Relaxed structures from a DFT study of interstitial O next to interstitial O in SiO2 (P3221)

They can include metastable forms, forms that only their symmetry keeps from distorting, and reference structures, such as a clean host or a free molecule. Many lattices were held, and may come from another functional. Learned potentials proposed many of the starting structures, and made any amorphous part.

A supercell with the defect (98 O and 48 Si atoms, charge -1, net moment 1 μB), relaxed in HSE06:
146
Lattice="-12.2981 4.2602 0 -2.4596 -12.7805 0 7.3788 4.2602 10.8321" pbc="T T T"
Si -6.081 -10.527 0.01
Si -8.493 -6.208 0.019
Si -1.184 -2.023 0.047
Si -6.079 -2.061 0.114
O -2.125 -6.162 0.475
O -12.014 -6.107 0.539
O -4.609 -10.275 0.613
O -9.515 -1.735 0.61
O -11.991 2.474 0.595
O -7.057 -5.978 0.711
O -7.07 2.499 0.677
O -4.642 -1.846 0.803
O -2.17 -11.106 1.079
O -9.528 -6.715 1.145
O -11.955 -2.578 1.062
O -9.538 1.756 1.119
O -4.601 -6.776 1.152
O -7.108 -2.592 1.237
O -4.607 1.763 1.194
O -2.148 -2.445 1.261
Si -11.015 -6.538 1.731
Si -1.11 -6.514 1.678
Si -3.598 -10.792 1.755
Si -6.034 -6.514 1.839
Si -8.574 -2.261 1.813
Si -10.998 1.973 1.782
Si -6.067 2.009 1.836
Si -3.585 -2.27 1.947
O -11.455 -7.932 2.4
O -1.603 -7.859 2.414
O -11.498 0.625 2.447
O -1.713 0.646 2.426
O -6.567 -7.891 2.485
O -9.157 -3.617 2.452
O -6.58 0.639 2.508
O -1.056 -5.243 2.625
O -4.006 -3.665 2.634
O -3.463 -9.655 2.885
O -11.041 -5.394 2.865
O -8.483 -1.122 2.946
O 1.382 -1.109 2.894
O -5.922 -5.411 3.008
O -6.003 3.152 2.974
O -3.531 -1.121 3.081
Si -2.56 -8.491 3.538
Si -9.967 4.26 3.55
Si -7.529 -8.497 3.632
Si -10.136 -4.26 3.561
Si -0.215 -4.257 3.621
Si -7.555 -0.001 3.626
Si -2.591 0.061 3.646
Si -5.003 -4.303 3.731
O -3.53 -7.366 4.139
O -0.931 -2.859 4.103
O -11.093 -3.155 4.205
O 1.433 1.188 4.16
O -8.453 -7.339 4.258
O -5.962 -3.147 4.313
O -8.483 1.138 4.279
O -3.54 1.195 4.283
O 0.967 -4.874 4.587
O -1.663 -9.112 4.722
O -9.244 -4.902 4.738
O -9.071 3.641 4.743
O -6.651 -0.658 4.788
O -1.595 -0.459 4.799
O -4.182 3.652 4.815
O -1.418 -5.143 4.9
O -4.168 -4.966 4.943
Si 1.239 -6.264 5.346
Si 1.303 2.278 5.342
Si -8.673 -6.238 5.415
Si -1.105 -1.894 5.367
Si -8.562 2.272 5.421
Si -3.791 -6.465 5.451
Si -6.111 -2.018 5.452
Si -3.642 2.286 5.467
O -9.581 -1.89 5.992
O -1.148 -4.769 6.122
O -4.696 -1.698 6.141
O 0.301 -1.707 6.125
O -7.104 2.521 6.065
O -2.208 2.547 6.142
O 2.711 2.536 6.07
O -5.08 -7.062 6.206
O -7.324 -5.838 6.179
O -2.202 -2.38 6.446
O 0.27 1.723 6.439
O 0.217 -6.727 6.506
O -7.203 5.939 6.534
O -2.666 -6.61 6.561
O -7.126 -2.561 6.58
O 2.748 -2.463 6.604
O -4.663 1.759 6.603
Si -6.255 -6.551 7.15
Si -8.602 -2.337 7.182
Si -3.596 -2.205 7.204
Si -6.129 1.978 7.232
Si -1.103 2.041 7.205
Si 3.679 1.982 7.229
Si -1.209 -6.446 7.262
Si 1.289 -2.263 7.262
O -6.672 0.579 7.819
O 3.194 -7.964 7.866
O 0.812 -3.662 7.896
O -4.045 -3.604 7.86
O 3.137 0.603 7.852
O -1.573 0.656 7.881
O -4.39 4.919 7.861
O -1.303 -7.868 8.133
O -5.821 -5.486 8.272
O 3.744 -5.45 8.317
O -0.879 3.173 8.321
O -3.465 -1.11 8.381
O -6.089 3.046 8.442
O 3.8 3.063 8.419
O -1.12 -5.38 8.503
O 1.332 -1.176 8.457
Si 2.269 -8.561 9.045
Si -4.987 -4.305 8.963
Si -7.603 -0.07 8.969
Si -2.533 0.036 9.013
Si -0.142 -4.25 9.062
Si 2.281 -0.029 9.062
Si -5.193 4.231 9.067
Si 0.035 4.278 9.075
O -6.012 -3.22 9.585
O 3.74 -3.214 9.631
O -3.481 1.197 9.589
O 1.364 -7.405 9.702
O -1.022 -3.053 9.686
O -0.996 5.377 9.669
O 1.386 1.106 9.761
O -6.143 5.316 9.776
O -6.644 -0.72 10.096
O -4.079 -4.896 10.155
O 0.792 -4.871 10.227
O 3.27 -0.669 10.162
O -1.627 -0.561 10.21
O 5.681 3.601 10.191
O -4.147 3.652 10.154
O 0.783 3.586 10.336
Si -6.096 -2.093 10.737
Si 3.755 -2.076 10.775
Si -3.582 2.279 10.779
Si -1.124 6.499 10.816
